Relaxed structures from a DFT study of H at the Σ5 (210)[001] symmetric tilt grain boundary in fcc Rh

They can include metastable forms and reference structures, such as a clean host or a free molecule. Learned potentials proposed many of the starting structures, and made any amorphous part.

A periodic cell (HRh150), relaxed in r2SCAN with the first 25 atoms held:
151
Lattice="9.5015 -4.2492 0 0 8.4984 0 0 0 26.248" pbc="T T T"
Rh 6.651 -1.635 1.146
Rh 0.95 2.614 1.146
Rh 4.751 2.614 1.146
Rh 8.551 2.614 1.146
Rh 2.85 6.863 1.146
Rh 8.551 -3.368 1.787
Rh 2.85 0.881 1.787
Rh 6.651 0.881 1.787
Rh 0.95 5.13 1.787
Rh 4.751 5.13 1.787
Rh 8.551 -3.421 24.378
Rh 2.85 0.828 24.378
Rh 6.651 0.828 24.378
Rh 0.95 5.077 24.378
Rh 4.751 5.077 24.378
Rh 6.651 -1.704 25.025
Rh 0.95 2.545 25.025
Rh 4.751 2.545 25.025
Rh 8.551 2.545 25.025
Rh 2.85 6.794 25.025
Rh 0.95 0.021 26.214
Rh 4.751 0.021 26.214
Rh 8.551 0.021 26.214
Rh 2.85 4.27 26.214
Rh 6.651 4.27 26.214
Rh 4.751 -0.818 2.692
Rh 8.552 -0.818 2.692
Rh 2.851 3.431 2.692
Rh 6.651 3.432 2.691
Rh 0.95 7.681 2.691
Rh 6.65 -2.54 3.577
Rh 0.95 1.709 3.577
Rh 4.751 1.709 3.576
Rh 8.551 1.709 3.576
Rh 2.85 5.958 3.576
Rh 2.85 0.025 4.377
Rh 6.65 0.025 4.376
Rh 0.95 4.274 4.376
Rh 4.75 4.275 4.377
Rh 8.551 4.275 4.376
Rh 4.75 -1.68 5.245
Rh 8.551 -1.68 5.245
Rh 2.85 2.569 5.245
Rh 6.65 2.57 5.244
Rh 0.95 6.82 5.244
Rh 0.951 0.875 6.124
Rh 4.752 0.874 6.123
Rh 8.552 0.876 6.117
Rh 2.85 5.124 6.123
Rh 6.651 5.124 6.124
Rh 2.85 -0.814 6.911
Rh 6.651 -0.815 6.91
Rh 0.95 3.434 6.91
Rh 4.75 3.435 6.911
Rh 8.551 3.436 6.909
Rh 8.552 -2.512 7.793
Rh 2.852 1.736 7.792
Rh 6.652 1.738 7.79
Rh 0.95 5.987 7.79
Rh 4.751 5.986 7.792
Rh 0.951 0.033 8.661
Rh 4.751 0.031 8.66
Rh 8.552 0.036 8.653
Rh 2.85 4.28 8.66
Rh 6.651 4.283 8.661
Rh 6.652 -1.651 9.459
Rh 0.949 2.598 9.459
Rh 4.752 2.598 9.458
Rh 8.551 2.598 9.454
Rh 2.85 6.847 9.458
Rh 8.551 -3.381 10.35
Rh 2.854 0.87 10.344
Rh 6.65 0.876 10.337
Rh 0.951 5.126 10.337
Rh 4.746 5.12 10.344
Rh 4.75 -0.832 11.249
Rh 8.552 -0.835 11.234
Rh 2.851 3.417 11.249
Rh 6.648 3.418 11.252
Rh 0.953 7.668 11.253
Rh 6.639 -2.561 11.899
Rh 0.962 1.688 11.899
Rh 4.753 1.697 11.897
Rh 8.552 1.722 11.898
Rh 2.849 5.946 11.898
H 8.557 -0.558 13.074
Rh 2.859 -0.026 13.088
Rh 6.64 -0.007 13.087
Rh 0.964 4.242 13.087
Rh 4.745 4.224 13.088
Rh 8.553 4.237 13.088
Rh 6.641 -2.608 14.27
Rh 0.96 1.641 14.27
Rh 4.752 1.648 14.273
Rh 8.551 1.674 14.271
Rh 2.849 5.897 14.273
Rh 4.752 -0.873 14.915
Rh 8.552 -0.875 14.93
Rh 2.852 3.376 14.915
Rh 6.649 3.378 14.912
Rh 0.954 7.627 14.912
Rh 8.552 -3.424 15.816
Rh 2.854 0.826 15.821
Rh 6.65 0.833 15.828
Rh 0.951 5.082 15.829
Rh 4.747 5.075 15.821
Rh 6.652 -1.699 16.705
Rh 0.949 2.55 16.704
Rh 4.752 2.55 16.706
Rh 8.551 2.551 16.711
Rh 2.85 6.799 16.706
Rh 0.951 -0.015 17.504
Rh 4.752 -0.017 17.505
Rh 8.552 -0.012 17.512
Rh 2.851 4.232 17.505
Rh 6.651 4.234 17.504
Rh 8.552 -2.562 18.373
Rh 2.851 1.687 18.374
Rh 6.652 1.688 18.377
Rh 0.95 5.937 18.377
Rh 4.75 5.936 18.374
Rh 2.851 -0.867 19.254
Rh 6.652 -0.868 19.254
Rh 0.95 3.381 19.254
Rh 4.751 3.382 19.254
Rh 8.552 3.383 19.256
Rh 0.951 0.82 20.039
Rh 4.752 0.82 20.04
Rh 8.552 0.821 20.045
Rh 2.85 5.069 20.039
Rh 6.651 5.069 20.039
Rh 4.751 -1.733 20.922
Rh 8.552 -1.733 20.922
Rh 2.851 2.516 20.922
Rh 6.651 2.517 20.924
Rh 0.951 6.767 20.924
Rh 2.851 -0.031 21.791
Rh 6.651 -0.031 21.791
Rh 0.951 4.218 21.791
Rh 4.751 4.218 21.791
Rh 8.551 4.219 21.791
Rh 6.651 -2.597 22.586
Rh 0.951 1.652 22.586
Rh 4.751 1.652 22.586
Rh 8.552 1.652 22.587
Rh 2.851 5.901 22.586
Rh 4.751 -0.871 23.476
Rh 8.552 -0.872 23.476
Rh 2.851 3.377 23.476
Rh 6.652 3.378 23.476
Rh 0.95 7.628 23.477

A periodic cell (HRh150), relaxed in r2SCAN with the first 25 atoms held:
151
Lattice="9.5015 -4.2492 0 0 8.4984 0 0 0 26.248" pbc="T T T"
Rh 6.651 -1.635 1.146
Rh 0.95 2.614 1.146
Rh 4.751 2.614 1.146
Rh 8.551 2.614 1.146
Rh 2.85 6.863 1.146
Rh 8.551 -3.368 1.787
Rh 2.85 0.881 1.787
Rh 6.651 0.881 1.787
Rh 0.95 5.13 1.787
Rh 4.751 5.13 1.787
Rh 8.551 -3.421 24.378
Rh 2.85 0.828 24.378
Rh 6.651 0.828 24.378
Rh 0.95 5.077 24.378
Rh 4.751 5.077 24.378
Rh 6.651 -1.704 25.025
Rh 0.95 2.545 25.025
Rh 4.751 2.545 25.025
Rh 8.551 2.545 25.025
Rh 2.85 6.794 25.025
Rh 0.95 0.021 26.214
Rh 4.751 0.021 26.214
Rh 8.551 0.021 26.214
Rh 2.85 4.27 26.214
Rh 6.651 4.27 26.214
Rh 4.751 -0.818 2.692
Rh 8.552 -0.818 2.691
Rh 2.851 3.431 2.691
Rh 6.651 3.431 2.692
Rh 0.95 7.68 2.692
Rh 6.651 -2.541 3.576
Rh 0.95 1.708 3.577
Rh 4.75 1.708 3.577
Rh 8.551 1.708 3.576
Rh 2.85 5.957 3.576
Rh 2.85 0.024 4.376
Rh 6.651 0.024 4.376
Rh 0.95 4.273 4.375
Rh 4.751 4.274 4.375
Rh 8.551 4.273 4.376
Rh 4.75 -1.681 5.245
Rh 8.551 -1.681 5.244
Rh 2.85 2.568 5.243
Rh 6.651 2.568 5.244
Rh 0.95 6.817 5.244
Rh 0.951 0.872 6.123
Rh 4.751 0.872 6.123
Rh 8.552 0.872 6.123
Rh 2.851 5.122 6.123
Rh 6.651 5.122 6.123
Rh 2.85 -0.818 6.911
Rh 6.65 -0.817 6.91
Rh 0.95 3.432 6.908
Rh 4.751 3.432 6.908
Rh 8.552 3.432 6.91
Rh 8.552 -2.515 7.79
Rh 2.851 1.735 7.79
Rh 6.652 1.734 7.79
Rh 0.951 5.983 7.792
Rh 4.751 5.983 7.792
Rh 0.952 0.029 8.661
Rh 4.75 0.029 8.661
Rh 8.551 0.03 8.659
Rh 2.851 4.28 8.656
Rh 6.652 4.279 8.659
Rh 6.651 -1.655 9.457
Rh 0.95 2.596 9.452
Rh 4.752 2.596 9.452
Rh 8.552 2.594 9.457
Rh 2.851 6.844 9.461
Rh 8.549 -3.381 10.34
Rh 2.85 0.873 10.342
Rh 6.653 0.869 10.34
Rh 0.949 5.118 10.344
Rh 4.752 5.118 10.345
Rh 8.547 -0.831 11.248
Rh 2.851 3.41 11.243
Rh 6.655 3.418 11.248
Rh 4.752 -0.836 11.251
Rh 0.95 7.662 11.251
Rh 6.651 -2.552 11.897
Rh 0.934 1.698 11.884
Rh 4.767 1.697 11.884
Rh 8.552 1.697 11.897
Rh 2.85 5.933 11.892
Rh 2.853 0.003 13.072
Rh 6.654 -0.013 13.089
Rh 0.941 4.245 13.075
Rh 4.763 4.245 13.075
Rh 8.552 4.235 13.089
H 2.846 1.621 13.878
Rh 6.654 -2.596 14.27
Rh 0.926 1.662 14.267
Rh 4.774 1.662 14.267
Rh 8.547 1.653 14.27
Rh 2.85 5.918 14.263
Rh 4.761 -0.873 14.919
Rh 8.55 -0.866 14.912
Rh 2.852 3.397 14.906
Rh 6.654 3.383 14.913
Rh 0.941 7.625 14.919
Rh 8.548 -3.418 15.826
Rh 6.654 0.831 15.826
Rh 0.952 5.082 15.817
Rh 4.748 5.083 15.817
Rh 2.85 0.827 15.851
Rh 6.651 -1.695 16.706
Rh 0.946 2.557 16.712
Rh 4.754 2.557 16.712
Rh 8.551 2.554 16.706
Rh 2.85 6.801 16.706
Rh 0.949 -0.013 17.506
Rh 4.753 -0.013 17.506
Rh 8.554 -0.012 17.506
Rh 2.851 4.236 17.505
Rh 6.649 4.237 17.506
Rh 8.55 -2.559 18.375
Rh 2.85 1.691 18.376
Rh 6.652 1.69 18.375
Rh 0.95 5.939 18.374
Rh 4.75 5.939 18.374
Rh 2.85 -0.866 19.256
Rh 6.651 -0.865 19.255
Rh 0.95 3.385 19.256
Rh 4.751 3.385 19.256
Rh 8.551 3.385 19.254
Rh 0.95 0.822 20.041
Rh 4.751 0.822 20.041
Rh 8.552 0.822 20.039
Rh 2.851 5.072 20.041
Rh 6.651 5.071 20.04
Rh 4.751 -1.731 20.922
Rh 8.552 -1.731 20.924
Rh 2.851 2.519 20.924
Rh 6.651 2.518 20.924
Rh 0.95 6.767 20.922
Rh 2.85 -0.03 21.791
Rh 6.651 -0.03 21.791
Rh 0.95 4.219 21.792
Rh 4.75 4.219 21.792
Rh 8.551 4.22 21.791
Rh 6.651 -2.596 22.586
Rh 0.951 1.653 22.587
Rh 4.751 1.653 22.587
Rh 8.552 1.653 22.586
Rh 2.851 5.902 22.586
Rh 4.751 -0.871 23.476
Rh 8.552 -0.871 23.476
Rh 2.851 3.379 23.478
Rh 6.652 3.378 23.476
Rh 0.951 7.627 23.476

A periodic cell (HRh150), relaxed in r2SCAN with the first 25 atoms held:
151
Lattice="9.5015 -4.2492 0 0 8.4984 0 0 0 26.248" pbc="T T T"
Rh 6.651 -1.635 1.146
Rh 0.95 2.614 1.146
Rh 4.751 2.614 1.146
Rh 8.551 2.614 1.146
Rh 2.85 6.863 1.146
Rh 8.551 -3.368 1.787
Rh 2.85 0.881 1.787
Rh 6.651 0.881 1.787
Rh 0.95 5.13 1.787
Rh 4.751 5.13 1.787
Rh 8.551 -3.421 24.378
Rh 2.85 0.828 24.378
Rh 6.651 0.828 24.378
Rh 0.95 5.077 24.378
Rh 4.751 5.077 24.378
Rh 6.651 -1.704 25.025
Rh 0.95 2.545 25.025
Rh 4.751 2.545 25.025
Rh 8.551 2.545 25.025
Rh 2.85 6.794 25.025
Rh 0.95 0.021 26.214
Rh 4.751 0.021 26.214
Rh 8.551 0.021 26.214
Rh 2.85 4.27 26.214
Rh 6.651 4.27 26.214
Rh 4.751 -0.817 2.691
Rh 8.552 -0.816 2.69
Rh 2.851 3.432 2.691
Rh 6.651 3.432 2.692
Rh 0.95 7.681 2.692
Rh 6.651 -2.539 3.576
Rh 0.95 1.71 3.576
Rh 4.751 1.711 3.577
Rh 8.551 1.711 3.577
Rh 2.85 5.96 3.577
Rh 2.85 0.027 4.376
Rh 6.651 0.027 4.376
Rh 0.949 4.276 4.376
Rh 4.75 4.277 4.376
Rh 8.551 4.276 4.376
Rh 4.75 -1.677 5.244
Rh 8.551 -1.676 5.244
Rh 2.85 2.572 5.244
Rh 6.65 2.572 5.245
Rh 0.95 6.821 5.245
Rh 0.95 0.878 6.122
Rh 4.751 0.879 6.124
Rh 8.552 0.879 6.123
Rh 2.851 5.128 6.123
Rh 6.651 5.128 6.122
Rh 2.851 -0.81 6.91
Rh 6.651 -0.809 6.909
Rh 0.95 3.44 6.909
Rh 4.75 3.439 6.91
Rh 8.551 3.438 6.909
Rh 8.552 -2.506 7.791
Rh 2.852 1.742 7.792
Rh 6.652 1.741 7.793
Rh 0.95 5.991 7.793
Rh 4.75 5.991 7.792
Rh 0.952 0.038 8.659
Rh 4.753 0.039 8.66
Rh 8.552 0.038 8.661
Rh 2.848 4.289 8.66
Rh 6.649 4.288 8.659
Rh 6.648 -1.642 9.453
Rh 0.954 2.607 9.453
Rh 4.751 2.605 9.458
Rh 8.551 2.603 9.458
Rh 2.85 6.854 9.458
Rh 8.551 -3.374 10.314
Rh 2.853 0.878 10.339
Rh 6.653 0.88 10.349
Rh 0.948 5.129 10.349
Rh 4.747 5.127 10.339
Rh 6.64 3.418 11.245
Rh 0.961 7.668 11.245
Rh 4.749 -0.822 11.252
Rh 8.552 -0.808 11.258
Rh 2.853 3.427 11.252
Rh 6.626 -2.534 11.904
Rh 0.975 1.716 11.904
Rh 4.747 1.707 11.9
Rh 8.551 1.723 11.907
Rh 2.854 5.956 11.9
H 8.553 -2.65 12.294
Rh 2.853 -0.012 13.086
Rh 6.642 -0.008 13.101
Rh 0.962 4.242 13.101
Rh 4.752 4.237 13.087
Rh 8.552 4.253 13.103
Rh 6.635 -2.604 14.287
Rh 0.965 1.644 14.287
Rh 4.75 1.644 14.272
Rh 8.551 1.629 14.276
Rh 2.85 5.893 14.273
Rh 4.747 -0.875 14.916
Rh 8.552 -0.883 14.922
Rh 2.855 3.374 14.916
Rh 6.651 3.369 14.912
Rh 0.951 7.618 14.912
Rh 8.551 -3.423 15.823
Rh 2.852 0.822 15.825
Rh 6.65 0.822 15.821
Rh 0.951 5.071 15.821
Rh 4.749 5.071 15.825
Rh 6.65 -1.704 16.712
Rh 0.951 2.546 16.712
Rh 4.751 2.543 16.707
Rh 8.551 2.544 16.702
Rh 2.85 6.793 16.707
Rh 0.949 -0.022 17.504
Rh 4.751 -0.021 17.506
Rh 8.552 -0.021 17.509
Rh 2.852 4.228 17.506
Rh 6.653 4.227 17.504
Rh 8.551 -2.566 18.377
Rh 2.851 1.682 18.376
Rh 6.652 1.682 18.375
Rh 0.95 5.931 18.375
Rh 4.75 5.931 18.376
Rh 2.85 -0.872 19.254
Rh 6.651 -0.872 19.257
Rh 0.95 3.377 19.256
Rh 4.751 3.377 19.254
Rh 8.552 3.377 19.253
Rh 0.95 0.815 20.039
Rh 4.751 0.816 20.04
Rh 8.552 0.816 20.04
Rh 2.851 5.065 20.04
Rh 6.652 5.064 20.039
Rh 4.751 -1.736 20.923
Rh 8.552 -1.736 20.924
Rh 2.851 2.513 20.923
Rh 6.651 2.514 20.923
Rh 0.951 6.763 20.923
Rh 2.85 -0.033 21.791
Rh 6.651 -0.033 21.792
Rh 0.95 4.216 21.792
Rh 4.751 4.216 21.791
Rh 8.551 4.216 21.791
Rh 6.652 -2.599 22.586
Rh 0.951 1.65 22.586
Rh 4.751 1.65 22.586
Rh 8.552 1.65 22.586
Rh 2.851 5.899 22.586
Rh 4.751 -0.872 23.476
Rh 8.552 -0.872 23.476
Rh 2.851 3.377 23.476
Rh 6.652 3.377 23.475
Rh 0.951 7.626 23.476

A periodic cell (HRh150), relaxed in r2SCAN with the first 25 atoms held:
151
Lattice="9.5015 -4.2492 0 0 8.4984 0 0 0 26.248" pbc="T T T"
Rh 6.651 -1.635 1.146
Rh 0.95 2.614 1.146
Rh 4.751 2.614 1.146
Rh 8.551 2.614 1.146
Rh 2.85 6.863 1.146
Rh 8.551 -3.368 1.787
Rh 2.85 0.881 1.787
Rh 6.651 0.881 1.787
Rh 0.95 5.13 1.787
Rh 4.751 5.13 1.787
Rh 8.551 -3.421 24.378
Rh 2.85 0.828 24.378
Rh 6.651 0.828 24.378
Rh 0.95 5.077 24.378
Rh 4.751 5.077 24.378
Rh 6.651 -1.704 25.025
Rh 0.95 2.545 25.025
Rh 4.751 2.545 25.025
Rh 8.551 2.545 25.025
Rh 2.85 6.794 25.025
Rh 0.95 0.021 26.214
Rh 4.751 0.021 26.214
Rh 8.551 0.021 26.214
Rh 2.85 4.27 26.214
Rh 6.651 4.27 26.214
Rh 4.751 -0.818 2.691
Rh 8.552 -0.818 2.692
Rh 2.851 3.432 2.692
Rh 6.651 3.432 2.691
Rh 0.95 7.681 2.69
Rh 6.651 -2.539 3.576
Rh 0.95 1.71 3.576
Rh 4.75 1.709 3.576
Rh 8.551 1.709 3.576
Rh 2.85 5.959 3.577
Rh 2.85 0.026 4.375
Rh 6.65 0.026 4.376
Rh 0.95 4.275 4.376
Rh 4.75 4.275 4.376
Rh 8.551 4.275 4.374
Rh 4.75 -1.679 5.244
Rh 8.551 -1.679 5.245
Rh 2.849 2.57 5.245
Rh 6.651 2.57 5.243
Rh 0.95 6.82 5.244
Rh 0.95 0.876 6.123
Rh 4.751 0.876 6.122
Rh 8.552 0.875 6.122
Rh 2.85 5.125 6.123
Rh 6.652 5.125 6.122
Rh 2.851 -0.813 6.909
Rh 6.651 -0.814 6.91
Rh 0.95 3.435 6.91
Rh 4.75 3.436 6.91
Rh 8.551 3.437 6.906
Rh 8.552 -2.511 7.792
Rh 2.851 1.739 7.792
Rh 6.651 1.738 7.79
Rh 0.951 5.989 7.79
Rh 4.752 5.987 7.791
Rh 0.95 0.035 8.657
Rh 4.748 0.034 8.657
Rh 8.552 0.035 8.66
Rh 2.852 4.283 8.66
Rh 6.651 4.285 8.658
Rh 8.55 2.602 9.447
Rh 6.651 -1.649 9.458
Rh 0.95 2.6 9.46
Rh 4.751 2.599 9.456
Rh 2.853 6.851 9.454
Rh 8.55 -3.375 10.345
Rh 2.852 0.875 10.345
Rh 6.646 0.871 10.338
Rh 0.955 5.126 10.332
Rh 4.752 5.124 10.343
Rh 8.548 -0.833 11.242
Rh 2.857 3.417 11.247
Rh 6.645 3.426 11.245
Rh 0.957 7.675 11.236
Rh 4.752 -0.827 11.254
Rh 6.651 -2.545 11.899
Rh 0.95 1.698 11.897
Rh 4.753 1.702 11.899
Rh 8.531 1.718 11.88
Rh 2.864 5.953 11.895
Rh 2.856 -0.015 13.089
Rh 6.656 -0.007 13.088
Rh 0.993 4.222 13.092
Rh 4.756 4.233 13.088
Rh 8.541 4.251 13.088
H 0.489 5.853 13.066
Rh 6.651 -2.6 14.271
Rh 0.951 1.644 14.272
Rh 4.753 1.648 14.271
Rh 8.534 1.661 14.291
Rh 2.864 5.901 14.276
Rh 4.755 -0.871 14.912
Rh 8.549 -0.878 14.922
Rh 2.859 3.373 14.917
Rh 6.647 3.38 14.919
Rh 0.958 7.63 14.929
Rh 8.552 -3.422 15.82
Rh 2.852 0.828 15.82
Rh 6.648 0.825 15.827
Rh 0.956 5.078 15.834
Rh 4.753 5.076 15.823
Rh 6.652 -1.7 16.706
Rh 0.951 2.548 16.704
Rh 4.752 2.548 16.708
Rh 8.55 2.551 16.717
Rh 2.854 6.8 16.71
Rh 0.951 -0.017 17.509
Rh 4.75 -0.018 17.508
Rh 8.553 -0.017 17.506
Rh 2.853 4.231 17.506
Rh 6.652 4.233 17.507
Rh 8.552 -2.563 18.375
Rh 2.851 1.686 18.375
Rh 6.651 1.686 18.377
Rh 0.951 5.936 18.377
Rh 4.752 5.935 18.375
Rh 2.852 -0.868 19.256
Rh 6.652 -0.869 19.255
Rh 0.951 3.38 19.254
Rh 4.751 3.381 19.255
Rh 8.552 3.382 19.259
Rh 0.951 0.819 20.041
Rh 4.752 0.819 20.041
Rh 8.553 0.818 20.041
Rh 2.851 5.067 20.04
Rh 6.652 5.068 20.041
Rh 4.752 -1.734 20.923
Rh 8.552 -1.734 20.923
Rh 2.851 2.516 20.923
Rh 6.652 2.516 20.924
Rh 0.951 6.765 20.924
Rh 2.85 -0.032 21.792
Rh 6.651 -0.032 21.791
Rh 0.95 4.217 21.791
Rh 4.751 4.217 21.791
Rh 8.552 4.218 21.793
Rh 6.652 -2.598 22.586
Rh 0.951 1.652 22.587
Rh 4.751 1.651 22.586
Rh 8.552 1.651 22.587
Rh 2.851 5.901 22.586
Rh 4.751 -0.872 23.476
Rh 8.552 -0.872 23.476
Rh 2.851 3.377 23.476
Rh 6.651 3.378 23.476
Rh 0.951 7.627 23.477

A periodic cell (HRh150), relaxed in r2SCAN with the first 25 atoms held:
151
Lattice="9.5015 -4.2492 0 0 8.4984 0 0 0 26.248" pbc="T T T"
Rh 6.651 -1.635 1.146
Rh 0.95 2.614 1.146
Rh 4.751 2.614 1.146
Rh 8.551 2.614 1.146
Rh 2.85 6.863 1.146
Rh 8.551 -3.368 1.787
Rh 2.85 0.881 1.787
Rh 6.651 0.881 1.787
Rh 0.95 5.13 1.787
Rh 4.751 5.13 1.787
Rh 8.551 -3.421 24.378
Rh 2.85 0.828 24.378
Rh 6.651 0.828 24.378
Rh 0.95 5.077 24.378
Rh 4.751 5.077 24.378
Rh 6.651 -1.704 25.025
Rh 0.95 2.545 25.025
Rh 4.751 2.545 25.025
Rh 8.551 2.545 25.025
Rh 2.85 6.794 25.025
Rh 0.95 0.021 26.214
Rh 4.751 0.021 26.214
Rh 8.551 0.021 26.214
Rh 2.85 4.27 26.214
Rh 6.651 4.27 26.214
Rh 4.751 -0.817 2.691
Rh 8.551 -0.817 2.691
Rh 2.851 3.432 2.691
Rh 6.651 3.433 2.691
Rh 0.95 7.682 2.691
Rh 6.651 -2.539 3.577
Rh 0.95 1.711 3.577
Rh 4.751 1.711 3.577
Rh 8.551 1.711 3.575
Rh 2.851 5.96 3.575
Rh 2.85 0.028 4.375
Rh 6.65 0.027 4.376
Rh 0.95 4.277 4.375
Rh 4.751 4.276 4.376
Rh 8.551 4.277 4.375
Rh 4.75 -1.676 5.244
Rh 8.551 -1.677 5.244
Rh 2.85 2.572 5.244
Rh 6.651 2.572 5.244
Rh 0.95 6.823 5.241
Rh 0.95 0.878 6.123
Rh 4.751 0.878 6.123
Rh 8.552 0.878 6.121
Rh 2.851 5.128 6.121
Rh 6.651 5.127 6.123
Rh 2.85 -0.81 6.909
Rh 6.65 -0.811 6.909
Rh 0.95 3.439 6.907
Rh 4.751 3.438 6.909
Rh 8.551 3.439 6.909
Rh 8.552 -2.508 7.791
Rh 2.851 1.741 7.791
Rh 6.652 1.741 7.791
Rh 0.951 5.993 7.784
Rh 4.751 5.99 7.791
Rh 0.95 0.038 8.661
Rh 4.751 0.037 8.66
Rh 8.551 0.038 8.655
Rh 2.852 4.288 8.655
Rh 6.652 4.287 8.66
Rh 6.65 -1.646 9.456
Rh 0.95 2.603 9.454
Rh 4.752 2.603 9.456
Rh 8.552 2.604 9.456
Rh 2.85 6.854 9.456
Rh 8.551 -3.372 10.345
Rh 2.851 0.878 10.345
Rh 6.649 0.88 10.343
Rh 0.95 5.131 10.331
Rh 4.753 5.129 10.343
Rh 8.543 -0.826 11.238
Rh 2.859 3.424 11.237
Rh 4.75 -0.824 11.252
Rh 6.652 3.425 11.252
Rh 0.95 7.679 11.254
Rh 6.653 -2.541 11.899
Rh 0.951 1.714 11.894
Rh 4.75 1.708 11.899
Rh 8.553 1.704 11.893
Rh 2.85 5.954 11.893
Rh 0.953 4.294 12.991
Rh 2.856 -0.024 13.09
Rh 6.648 -0.011 13.082
Rh 4.756 4.238 13.084
Rh 8.548 4.225 13.089
Rh 6.646 -2.611 14.269
Rh 0.951 1.597 14.264
Rh 4.756 1.638 14.269
Rh 8.533 1.665 14.268
Rh 2.868 5.914 14.268
H 0.936 3.536 14.605
Rh 4.758 -0.875 14.912
Rh 8.521 -0.875 14.914
Rh 2.881 3.374 14.913
Rh 6.645 3.374 14.912
Rh 0.951 7.613 14.916
Rh 8.543 -3.436 15.822
Rh 2.859 0.813 15.822
Rh 6.652 0.827 15.824
Rh 0.951 5.099 15.84
Rh 4.749 5.075 15.824
Rh 6.655 -1.704 16.705
Rh 0.95 2.533 16.716
Rh 4.747 2.545 16.705
Rh 8.549 2.544 16.712
Rh 2.853 6.793 16.712
Rh 0.95 -0.023 17.506
Rh 4.754 -0.021 17.509
Rh 8.548 -0.019 17.515
Rh 2.854 4.23 17.514
Rh 6.648 4.229 17.509
Rh 8.551 -2.568 18.374
Rh 2.851 1.681 18.374
Rh 6.65 1.685 18.376
Rh 0.95 5.933 18.38
Rh 4.752 5.934 18.376
Rh 2.851 -0.871 19.258
Rh 6.651 -0.871 19.255
Rh 0.95 3.377 19.253
Rh 4.751 3.378 19.255
Rh 8.55 3.379 19.258
Rh 0.951 0.816 20.041
Rh 4.751 0.816 20.041
Rh 8.553 0.817 20.044
Rh 2.85 5.066 20.044
Rh 6.651 5.066 20.041
Rh 4.752 -1.735 20.924
Rh 8.552 -1.736 20.924
Rh 2.851 2.513 20.924
Rh 6.651 2.514 20.924
Rh 0.951 6.764 20.925
Rh 2.85 -0.033 21.792
Rh 6.651 -0.033 21.792
Rh 0.95 4.215 21.792
Rh 4.75 4.216 21.791
Rh 8.552 4.216 21.792
Rh 6.651 -2.599 22.587
Rh 0.951 1.65 22.587
Rh 8.552 1.65 22.587
Rh 4.751 1.65 22.587
Rh 2.85 5.899 22.587
Rh 4.751 -0.872 23.476
Rh 8.552 -0.873 23.476
Rh 2.851 3.376 23.476
Rh 6.651 3.377 23.476
Rh 0.951 7.627 23.478
